Relaxed surfaces of SiTe2 (I-42d)

Miller indices refer to the conventional cell with roughly a = 6.2 Å, c = 10.2 Å. A slab's termination, or an adsorbate's site, needn't be the most stable one. Unless it was free, the lattice is the bulk crystal's, which may come from another functional.

A (101) slab (6 Si and 12 Te atoms), relaxed in r2SCAN+rVV10 with the first 6 atoms held:
18
Lattice="6.3384 0 0 -3.1692 5.8814 0 0 0 28.8915" pbc="T T F"
Te 1.523 4.742 12.469
Te 1.585 0.915 13.856
Si 0 4.932 14.472
Te -1.523 3.035 15.139
Si 0 1.137 15.807
Te 1.585 5.155 16.422
Te 4.896 2.306 7.305
Te 1.547 4.102 8.544
Si 3.333 2.353 9.161
Te 1.693 0.479 9.706
Si -0.05 4.452 10.5
Te 4.682 2.68 11.281
Te 1.53 1.332 17.791
Te -1.558 3.471 19.076
Si -0.025 1.589 19.753
Te 1.648 5.568 20.49
Si 3.236 3.713 21.078
Te 1.563 1.915 21.7

A (112) slab (20 Si and 40 Te atoms), relaxed in r2SCAN+rVV10 with the first 24 atoms held:
60
Lattice="8.9638 0 0 0 13.3618 0 0 0 30.8787" pbc="T T F"
Te 4.526 0.614 13.842
Te 8.92 0.556 13.777
Te 2.285 3.896 13.777
Te 6.679 3.954 13.842
Te 8.92 7.236 13.777
Te 4.526 7.295 13.842
Te 2.285 10.577 13.777
Te 6.679 10.635 13.842
Si 4.482 3.007 14.641
Si 6.723 6.347 14.641
Si 4.482 9.688 14.641
Si 6.723 13.028 14.641
Te 6.766 0.222 17.101
Te 4.438 3.562 17.101
Te 6.766 6.903 17.101
Te 4.438 10.243 17.101
Te 2.197 0.28 17.166
Te 0.044 3.621 17.166
Te 2.197 6.961 17.166
Te 0.044 10.302 17.166
Si 2.241 2.673 17.964
Si 0 6.013 17.964
Si 2.241 9.354 17.964
Si 0 12.694 17.964
Te 2.864 4.596 6.546
Te 8.202 7.975 6.531
Te 4.392 0.986 7.219
Te 6.89 4.137 7.32
Te 6.947 10.769 7.408
Te 4.134 7.228 7.509
Si 6.591 6.588 7.71
Si 4.518 3.455 7.926
Si 5.849 12.872 8.624
Si 5.435 9.273 8.746
Te 6.899 1.062 10.289
Te 6.598 7.315 10.27
Te 4.501 4.013 10.42
Te 0.121 4.368 10.432
Te 4.493 11.029 10.38
Te 2.126 0.947 10.5
Te 2.148 7.665 10.456
Te 0.11 10.937 10.49
Si 2.263 3.34 11.318
Si 8.928 6.747 11.308
Si 2.288 10.035 11.33
Si 8.929 13.317 11.33
Te 4.529 13.248 20.08
Te 6.716 3.309 20.276
Te 2.367 3.191 20.449
Te 4.596 6.544 20.37
Te 8.861 6.493 20.423
Te 2.453 10.015 20.413
Te 8.884 13.219 20.438
Si 4.667 8.916 20.628
Si 4.629 2.208 21.076
Te 6.817 9.974 21.176
Si 6.579 12.537 21.277
Si 6.747 5.536 21.614
Te 6.749 0.282 23.562
Te 4.437 1.744 23.555

A (213) slab (10 Si and 20 Te atoms), relaxed in r2SCAN+rVV10 with the first 12 atoms held:
30
Lattice="6.6809 0 0 3.0067 13.8504 0 0 0 26.5659" pbc="T T F"
Te 6.067 3.787 11.432
Te 2.726 5.878 11.949
Si 3.674 3.553 12.197
Te 6.125 8.069 12.424
Si 7.015 5.729 12.735
Te 2.785 10.329 12.983
Te 6.067 12.489 13.583
Te 6.401 0.73 14.1
Si 3.674 12.255 14.348
Te 3.119 2.921 14.575
Si 4.008 0.58 14.886
Te 6.459 5.181 15.134
Te 5.892 13.774 7.162
Si 3.288 13.608 7.444
Te 6.17 2.27 7.891
Si 4.267 1.034 8.895
Te 2.313 9.043 9.222
Si 6.604 8.758 10.046
Te 5.723 11.099 9.978
Te 9.369 13.383 10.029
Te 2.661 1.836 10.627
Si 3.251 10.928 10.603
Te 6.459 9.469 15.582
Te 3.114 7.121 15.853
Si 7.325 7.231 16.369
Te 3.063 11.453 16.689
Si 4.22 9.217 16.759
Te 6.513 13.784 17.148
Te 6.435 6.736 18.695
Te 5.033 9.047 19.135
